Relaxed structures from a DFT study of Al(CH3CH(CH2)CH3)3Cl adsorbed on Al/Ir-terminated IrAl(110)

They can include metastable forms and reference structures, such as a clean host or a free molecule. Learned potentials proposed many of the starting structures, and made any amorphous part.

A slab (Al57C12ClH27Ir56), relaxed in rev-vdW-DF2 with the first 56 atoms held:
153
Lattice="14.7277 0 0 -4.9092 12.1497 0 0 0 27.5" pbc="T T F"
Al 3.682 0 6
Al 11.046 0 6
Ir 1.227 0.868 6
Ir 8.591 0.868 6
Al 6.137 1.736 6
Al 13.5 1.736 6
Ir 3.682 2.603 6
Ir 11.046 2.603 6
Al 1.227 3.471 6
Al 8.591 3.471 6
Ir -1.227 4.339 6
Ir 6.137 4.339 6
Al 3.682 5.207 6
Al 11.046 5.207 6
Ir 1.227 6.075 6
Ir 8.591 6.075 6
Al -1.227 6.943 6
Al 6.137 6.943 6
Ir 3.682 7.811 6
Ir 11.046 7.811 6
Al 1.227 8.678 6
Al 8.591 8.678 6
Ir -1.227 9.546 6
Ir 6.137 9.546 6
Al -3.682 10.414 6
Al 3.682 10.414 6
Ir 1.227 11.282 6
Ir 8.591 11.282 6
Al 0 0 8.126
Al 7.364 0 8.126
Ir 4.909 0.868 8.126
Ir 12.273 0.868 8.126
Al 2.455 1.736 8.126
Al 9.819 1.736 8.126
Ir 0 2.603 8.126
Ir 7.364 2.603 8.126
Al 4.909 3.471 8.126
Al 12.273 3.471 8.126
Ir 2.455 4.339 8.126
Ir 9.819 4.339 8.126
Al 0 5.207 8.126
Al 7.364 5.207 8.126
Ir -2.455 6.075 8.126
Ir 4.909 6.075 8.126
Al 2.455 6.943 8.126
Al 9.819 6.943 8.126
Ir 0 7.811 8.126
Ir 7.364 7.811 8.126
Al -2.455 8.678 8.126
Al 4.909 8.678 8.126
Ir 2.455 9.546 8.126
Ir 9.819 9.546 8.126
Al 0 10.414 8.126
Al 7.364 10.414 8.126
Ir -2.455 11.282 8.126
Ir 4.909 11.282 8.126
Ir 1.232 0.866 10.193
Ir 8.588 0.867 10.197
Ir 3.683 2.607 10.193
Ir 11.034 2.62 10.206
Ir 6.139 4.333 10.196
Ir -1.243 4.364 10.213
Ir 1.226 6.075 10.196
Ir 8.605 6.055 10.201
Ir 3.683 7.804 10.195
Ir 11.061 7.793 10.21
Ir -1.223 9.545 10.192
Ir 6.136 9.545 10.194
Ir 1.23 11.28 10.193
Ir 8.594 11.28 10.194
Al 3.688 0.003 10.268
Al 6.128 1.728 10.267
Al 13.501 1.735 10.264
Al 1.228 3.473 10.265
Al 8.584 3.462 10.277
Al 3.681 5.206 10.267
Al 11.047 5.206 10.299
Al -1.221 6.946 10.287
Al 6.135 6.942 10.264
Al 1.237 8.681 10.261
Al 8.589 8.681 10.263
Al -3.68 10.417 10.265
Al 3.682 10.408 10.268
Al 6.137 12.144 10.264
Ir 12.278 0.85 12.267
Ir 4.911 0.862 12.281
Ir 0.02 2.585 12.265
Ir 7.34 2.577 12.279
Ir 2.462 4.335 12.275
Ir 9.805 4.313 12.339
Ir 4.906 6.07 12.275
Ir 0.032 7.835 12.267
Ir 7.358 7.808 12.268
Ir 2.461 9.538 12.276
Ir 9.833 9.533 12.265
Ir -2.444 11.292 12.273
Ir 4.91 11.264 12.274
Al 9.822 1.689 12.447
Al 7.336 5.213 12.439
Ir -2.408 6.022 12.355
Al 9.795 6.958 12.419
Al -2.431 8.715 12.445
Al 2.473 1.735 12.514
Al 12.302 3.425 12.462
Al 4.896 3.462 12.513
Al 0.042 5.199 12.494
Al 2.47 6.939 12.523
Al 4.907 8.668 12.519
Al 0.018 10.43 12.524
Al 7.37 10.402 12.509
Al -4.904 12.133 12.498
Al 2.449 12.124 12.519
H 10.217 4.07 14.215
H 7.89 3.053 14.564
H 9.018 5.429 14.814
Cl 12.016 6.63 14.773
C 9.484 4.457 15.031
H 0.007 2.177 15.147
H -0.571 4.594 15.185
H 12.348 2.857 15.277
H 9.9 1.738 15.367
C 8.471 3.402 15.466
H 9.293 7.443 15.848
C 0.227 2.797 16.035
H 1.28 3.118 15.966
H 6.918 4.856 15.963
C 9.144 2.161 16.052
C 12.528 3.542 16.134
C -0.727 3.991 16.107
Al 11.121 4.95 16.186
H 8.405 1.372 16.26
C 7.445 4.005 16.426
H 6.694 3.252 16.71
H 0.116 2.158 16.927
C 9.144 7.754 16.894
H 8.905 8.829 16.881
H 9.66 2.401 16.997
H 12.378 2.894 17.024
H 7.927 4.37 17.346
C -0.375 4.891 17.294
H 0.686 5.184 17.268
H -0.975 5.814 17.301
H 8.262 7.218 17.284
H 11.239 7.979 17.289
C 10.691 5.963 17.844
C 10.376 7.469 17.759
H -0.556 4.365 18.246
H 9.837 5.452 18.334
H 11.548 5.81 18.527
H 10.008 9.157 19.107
C 10.189 8.072 19.156
H 9.327 7.607 19.663
H 11.077 7.901 19.784

A slab (Al57C12ClH27Ir56), relaxed in rev-vdW-DF2 with the first 56 atoms held:
153
Lattice="14.7277 0 0 -4.9092 12.1497 0 0 0 27.5" pbc="T T F"
Al 3.682 0 6
Al 11.046 0 6
Ir 1.227 0.868 6
Ir 8.591 0.868 6
Al 6.137 1.736 6
Al 13.5 1.736 6
Ir 3.682 2.603 6
Ir 11.046 2.603 6
Al 1.227 3.471 6
Al 8.591 3.471 6
Ir -1.227 4.339 6
Ir 6.137 4.339 6
Al 3.682 5.207 6
Al 11.046 5.207 6
Ir 1.227 6.075 6
Ir 8.591 6.075 6
Al -1.227 6.943 6
Al 6.137 6.943 6
Ir 3.682 7.811 6
Ir 11.046 7.811 6
Al 1.227 8.678 6
Al 8.591 8.678 6
Ir -1.227 9.546 6
Ir 6.137 9.546 6
Al -3.682 10.414 6
Al 3.682 10.414 6
Ir 1.227 11.282 6
Ir 8.591 11.282 6
Al 0 0 8.126
Al 7.364 0 8.126
Ir 4.909 0.868 8.126
Ir 12.273 0.868 8.126
Al 2.455 1.736 8.126
Al 9.819 1.736 8.126
Ir 0 2.603 8.126
Ir 7.364 2.603 8.126
Al 4.909 3.471 8.126
Al 12.273 3.471 8.126
Ir 2.455 4.339 8.126
Ir 9.819 4.339 8.126
Al 0 5.207 8.126
Al 7.364 5.207 8.126
Ir -2.455 6.075 8.126
Ir 4.909 6.075 8.126
Al 2.455 6.943 8.126
Al 9.819 6.943 8.126
Ir 0 7.811 8.126
Ir 7.364 7.811 8.126
Al -2.455 8.678 8.126
Al 4.909 8.678 8.126
Ir 2.455 9.546 8.126
Ir 9.819 9.546 8.126
Al 0 10.414 8.126
Al 7.364 10.414 8.126
Ir -2.455 11.282 8.126
Ir 4.909 11.282 8.126
Ir 1.226 0.874 10.193
Ir 8.575 0.888 10.211
Ir 3.682 2.603 10.192
Ir 11.024 2.634 10.204
Ir -1.232 4.346 10.197
Ir 6.153 4.316 10.212
Ir 8.61 6.046 10.204
Ir 1.228 6.07 10.193
Ir 3.681 7.81 10.194
Ir 11.05 7.809 10.197
Ir -1.227 9.547 10.193
Ir 6.134 9.549 10.195
Ir 1.225 11.281 10.191
Ir 8.594 11.28 10.193
Al 11.046 0.001 10.264
Al 6.131 1.731 10.281
Al 13.5 1.736 10.263
Al 1.226 3.472 10.266
Al 8.592 3.473 10.322
Al 3.682 5.207 10.267
Al 11.05 5.212 10.293
Al 6.137 6.943 10.263
Al -1.215 6.951 10.264
Al 1.228 8.675 10.266
Al 8.589 8.68 10.265
Al -3.68 10.419 10.268
Al 3.681 10.411 10.268
Al -1.237 12.146 10.257
Ir 4.875 0.841 12.26
Ir 12.284 0.865 12.263
Ir 0.003 2.606 12.274
Ir 2.446 4.34 12.274
Ir -2.418 6.105 12.274
Ir 4.904 6.082 12.27
Ir 0.012 7.818 12.278
Ir 7.356 7.817 12.266
Ir 2.449 9.532 12.277
Ir 9.825 9.556 12.272
Ir -2.454 11.29 12.276
Ir 4.902 11.288 12.271
Al 9.844 1.726 12.42
Ir 7.332 2.613 12.357
Al 12.299 3.462 12.436
Ir 9.853 4.364 12.436
Al 7.357 5.24 12.446
Al 9.807 6.972 12.43
Al 2.436 12.103 12.446
Al 0.01 0.005 12.512
Al 2.439 1.736 12.52
Al 4.864 3.475 12.458
Al 0.018 5.214 12.508
Al 2.452 6.938 12.516
Al -2.438 8.708 12.507
Al 4.905 8.684 12.51
Al -0.01 10.399 12.526
Al 7.362 10.414 12.497
H 11.715 5.691 14.488
C 9.965 4.43 14.639
Cl 7.219 2.225 14.898
H 10.201 3.383 14.931
H 8.93 4.723 14.92
H 9.632 7.133 14.998
C 10.979 5.412 15.288
H 9.6 0.557 15.435
H 7.236 5.804 15.408
H 12.059 0.151 15.459
H 11.719 1.884 15.487
H 4.79 5.74 15.487
H 5.39 4.093 15.777
C 10.32 6.709 15.752
H 11.078 7.478 15.969
C 11.61 0.953 16.065
H 12.364 3.906 16.065
C 5.364 5.113 16.188
C 10.151 0.639 16.396
Al 8.55 3.235 16.401
C 11.801 4.785 16.413
C 6.766 5.684 16.41
H 6.056 7.748 16.36
H 5.579 10.632 16.437
H 9.729 6.544 16.665
H -2.203 5.513 16.81
H 12.205 1.061 16.988
C 6.664 7.092 17.006
H 4.813 5.076 17.142
H 7.654 7.558 17.123
C 5.141 11.418 17.073
C 9.515 1.752 17.262
H 11.16 4.464 17.253
C 7.629 4.741 17.283
H 4.092 11.148 17.27
H 8.408 5.319 17.815
H 8.691 1.311 17.863
H 10.245 2.115 18.007
H 6.187 7.055 17.999
H 5.679 11.418 18.035
H 6.998 4.316 18.089

A slab (Al57C12ClH27Ir56), relaxed in rev-vdW-DF2 with the first 56 atoms held:
153
Lattice="14.7277 0 0 -4.9092 12.1497 0 0 0 27.5" pbc="T T F"
Al 3.682 0 6
Al 11.046 0 6
Ir 1.227 0.868 6
Ir 8.591 0.868 6
Al 6.137 1.736 6
Al 13.5 1.736 6
Ir 3.682 2.603 6
Ir 11.046 2.603 6
Al 1.227 3.471 6
Al 8.591 3.471 6
Ir -1.227 4.339 6
Ir 6.137 4.339 6
Al 3.682 5.207 6
Al 11.046 5.207 6
Ir 1.227 6.075 6
Ir 8.591 6.075 6
Al -1.227 6.943 6
Al 6.137 6.943 6
Ir 3.682 7.811 6
Ir 11.046 7.811 6
Al 1.227 8.678 6
Al 8.591 8.678 6
Ir -1.227 9.546 6
Ir 6.137 9.546 6
Al -3.682 10.414 6
Al 3.682 10.414 6
Ir 1.227 11.282 6
Ir 8.591 11.282 6
Al 0 0 8.126
Al 7.364 0 8.126
Ir 4.909 0.868 8.126
Ir 12.273 0.868 8.126
Al 2.455 1.736 8.126
Al 9.819 1.736 8.126
Ir 0 2.603 8.126
Ir 7.364 2.603 8.126
Al 4.909 3.471 8.126
Al 12.273 3.471 8.126
Ir 2.455 4.339 8.126
Ir 9.819 4.339 8.126
Al 0 5.207 8.126
Al 7.364 5.207 8.126
Ir -2.455 6.075 8.126
Ir 4.909 6.075 8.126
Al 2.455 6.943 8.126
Al 9.819 6.943 8.126
Ir 0 7.811 8.126
Ir 7.364 7.811 8.126
Al -2.455 8.678 8.126
Al 4.909 8.678 8.126
Ir 2.455 9.546 8.126
Ir 9.819 9.546 8.126
Al 0 10.414 8.126
Al 7.364 10.414 8.126
Ir -2.455 11.282 8.126
Ir 4.909 11.282 8.126
Ir 1.228 0.863 10.191
Ir 8.591 0.868 10.195
Ir 3.688 2.596 10.205
Ir 11.047 2.602 10.193
Ir -1.227 4.335 10.191
Ir 6.14 4.337 10.193
Ir 1.218 6.086 10.212
Ir 8.591 6.077 10.192
Ir 3.665 7.827 10.209
Ir 11.049 7.807 10.191
Ir -1.22 9.529 10.201
Ir 6.138 9.544 10.192
Ir 1.234 11.28 10.227
Ir 8.593 11.278 10.193
Al 11.062 0.009 10.256
Al 6.139 1.741 10.277
Al 13.5 1.73 10.263
Al 1.227 3.468 10.267
Al 8.598 3.477 10.262
Al 3.683 5.21 10.266
Al 11.041 5.202 10.259
Al -1.231 6.934 10.276
Al 6.138 6.943 10.267
Al 1.227 8.676 10.296
Al 8.593 8.678 10.263
Al -3.688 10.408 10.259
Al 3.688 10.421 10.263
Al -1.231 12.148 10.269
Ir 4.957 11.298 12.238
Ir 4.913 0.847 12.305
Ir 12.287 0.869 12.277
Ir -0.011 2.586 12.269
Ir 7.394 2.621 12.275
Ir 2.46 4.333 12.272
Ir 9.825 4.341 12.276
Ir 12.251 6.046 12.266
Ir 4.928 6.059 12.271
Ir -0.018 7.801 12.328
Ir 7.384 7.808 12.272
Ir 2.555 9.488 12.314
Ir 9.816 9.539 12.272
Ir -2.482 11.266 12.266
Al -0.036 10.398 12.405
Al 7.39 0.057 12.477
Al 2.431 1.727 12.464
Al 9.848 1.753 12.52
Al 4.925 3.475 12.469
Al 12.265 3.456 12.526
Al -0.011 5.166 12.47
Al 7.385 5.217 12.522
Al 2.478 6.914 12.495
Al 9.818 6.935 12.521
Al -2.494 8.658 12.479
Al 4.974 8.655 12.481
Al 7.387 10.415 12.522
Al 9.807 12.135 12.525
H 4.785 0.818 14.368
H -0.091 7.78 14.396
Cl 2.536 10.686 14.53
H -0.831 5.488 15.124
H 2.447 1.224 15.241
H 3.425 2.727 15.284
H -2.415 7.366 15.308
H -1.273 11.107 15.284
H 0.927 5.719 15.411
C 4.586 0.871 15.515
C -0.253 7.561 15.536
H -1.869 9.038 15.634
C 3.325 1.71 15.702
H 5.896 2.602 15.701
C -0.081 6.053 15.707
H 6.737 1.046 15.897
C -1.683 7.977 15.861
C -0.534 11.569 15.968
C 5.799 1.581 16.105
H 1.8 7.952 16.069
C 0.795 8.35 16.31
H 4.159 11.867 16.295
Al 0.995 10.343 16.389
H 3.983 9.27 16.554
H 3.107 1.813 16.778
H -0.22 5.786 16.768
H -1.873 7.829 16.938
H -1.063 11.608 16.948
H 5.695 1.661 17.2
H 0.651 8.091 17.382
C 4.326 11.908 17.383
H 5.414 11.858 17.549
C 4.138 9.405 17.638
H 8.884 0.739 17.742
H 5.218 9.311 17.831
C 2.075 10.873 17.989
C 3.608 10.764 18.105
H 3.629 8.576 18.155
H 1.768 11.892 18.286
H 1.628 10.207 18.759
H 3.873 10.857 19.178

A slab (Al57C12ClH27Ir56), relaxed in rev-vdW-DF2 with the first 56 atoms held:
153
Lattice="14.7277 0 0 -4.9092 12.1497 0 0 0 27.5" pbc="T T F"
Al 3.682 0 6
Al 11.046 0 6
Ir 1.227 0.868 6
Ir 8.591 0.868 6
Al 6.137 1.736 6
Al 13.5 1.736 6
Ir 3.682 2.603 6
Ir 11.046 2.603 6
Al 1.227 3.471 6
Al 8.591 3.471 6
Ir -1.227 4.339 6
Ir 6.137 4.339 6
Al 3.682 5.207 6
Al 11.046 5.207 6
Ir 1.227 6.075 6
Ir 8.591 6.075 6
Al -1.227 6.943 6
Al 6.137 6.943 6
Ir 3.682 7.811 6
Ir 11.046 7.811 6
Al 1.227 8.678 6
Al 8.591 8.678 6
Ir -1.227 9.546 6
Ir 6.137 9.546 6
Al -3.682 10.414 6
Al 3.682 10.414 6
Ir 1.227 11.282 6
Ir 8.591 11.282 6
Al 0 0 8.126
Al 7.364 0 8.126
Ir 4.909 0.868 8.126
Ir 12.273 0.868 8.126
Al 2.455 1.736 8.126
Al 9.819 1.736 8.126
Ir 0 2.603 8.126
Ir 7.364 2.603 8.126
Al 4.909 3.471 8.126
Al 12.273 3.471 8.126
Ir 2.455 4.339 8.126
Ir 9.819 4.339 8.126
Al 0 5.207 8.126
Al 7.364 5.207 8.126
Ir -2.455 6.075 8.126
Ir 4.909 6.075 8.126
Al 2.455 6.943 8.126
Al 9.819 6.943 8.126
Ir 0 7.811 8.126
Ir 7.364 7.811 8.126
Al -2.455 8.678 8.126
Al 4.909 8.678 8.126
Ir 2.455 9.546 8.126
Ir 9.819 9.546 8.126
Al 0 10.414 8.126
Al 7.364 10.414 8.126
Ir -2.455 11.282 8.126
Ir 4.909 11.282 8.126
Ir 1.232 0.866 10.193
Ir 8.588 0.866 10.197
Ir 3.683 2.607 10.194
Ir 11.034 2.619 10.206
Ir 6.138 4.333 10.196
Ir -1.243 4.364 10.213
Ir 1.226 6.075 10.196
Ir 8.604 6.055 10.201
Ir 3.683 7.804 10.195
Ir 11.061 7.793 10.21
Ir -1.223 9.545 10.191
Ir 6.136 9.545 10.194
Ir 1.23 11.28 10.193
Ir 8.593 11.28 10.194
Al 3.687 0.003 10.268
Al 6.128 1.728 10.266
Al 13.501 1.735 10.264
Al 1.228 3.473 10.265
Al 8.583 3.462 10.276
Al 3.681 5.206 10.267
Al 11.047 5.207 10.298
Al -1.221 6.946 10.287
Al 6.135 6.942 10.264
Al 1.236 8.681 10.261
Al 8.588 8.681 10.263
Al -3.68 10.417 10.264
Al 3.682 10.408 10.268
Al 6.138 12.144 10.264
Ir 12.279 0.85 12.267
Ir 4.911 0.862 12.281
Ir 0.02 2.585 12.266
Ir 7.339 2.577 12.278
Ir 2.462 4.336 12.275
Ir 9.805 4.313 12.337
Ir 4.906 6.07 12.275
Ir 0.031 7.835 12.267
Ir 7.358 7.807 12.268
Ir 2.461 9.538 12.276
Ir 9.834 9.533 12.264
Ir -2.444 11.292 12.273
Ir 4.91 11.264 12.274
Al 9.823 1.689 12.445
Al 7.335 5.212 12.439
Ir -2.408 6.019 12.353
Al 9.795 6.957 12.417
Al -2.431 8.716 12.444
Al 2.473 1.735 12.514
Al 12.301 3.425 12.464
Al 4.896 3.462 12.513
Al 0.042 5.199 12.496
Al 2.469 6.939 12.523
Al 4.907 8.668 12.519
Al 0.018 10.43 12.524
Al 7.37 10.402 12.509
Al -4.904 12.133 12.499
Al 2.449 12.124 12.518
H 10.212 4.075 14.214
H 7.894 3.029 14.562
H 8.986 5.411 14.812
Cl 11.98 6.654 14.759
C 9.473 4.449 15.031
H 0.01 2.25 15.143
H -0.601 4.659 15.175
H 9.933 1.732 15.333
H 12.346 2.888 15.31
C 8.48 3.374 15.464
H 9.199 7.416 15.784
H 1.28 3.212 15.941
C 9.175 2.136 16.028
C 0.232 2.878 16.025
H 6.914 4.801 15.995
C -0.737 4.06 16.103
H 8.449 1.334 16.232
C 12.524 3.591 16.153
Al 11.097 4.979 16.186
C 7.454 3.95 16.441
H 6.714 3.184 16.719
C 9.04 7.743 16.823
H 8.767 8.809 16.787
H 0.142 2.241 16.922
H 9.695 2.371 16.973
H 12.392 2.958 17.055
H 0.673 5.283 17.236
H 8.175 7.188 17.225
H 11.127 8.041 17.209
C -0.382 4.972 17.279
H -0.998 5.885 17.291
H 7.94 4.307 17.362
C 10.281 7.517 17.693
C 10.644 6.025 17.818
H -0.54 4.448 18.237
H 9.808 5.502 18.326
H 11.507 5.918 18.503
H 9.861 9.229 18.995
C 10.076 8.152 19.074
H 9.23 7.674 19.595
H 10.969 8.027 19.704
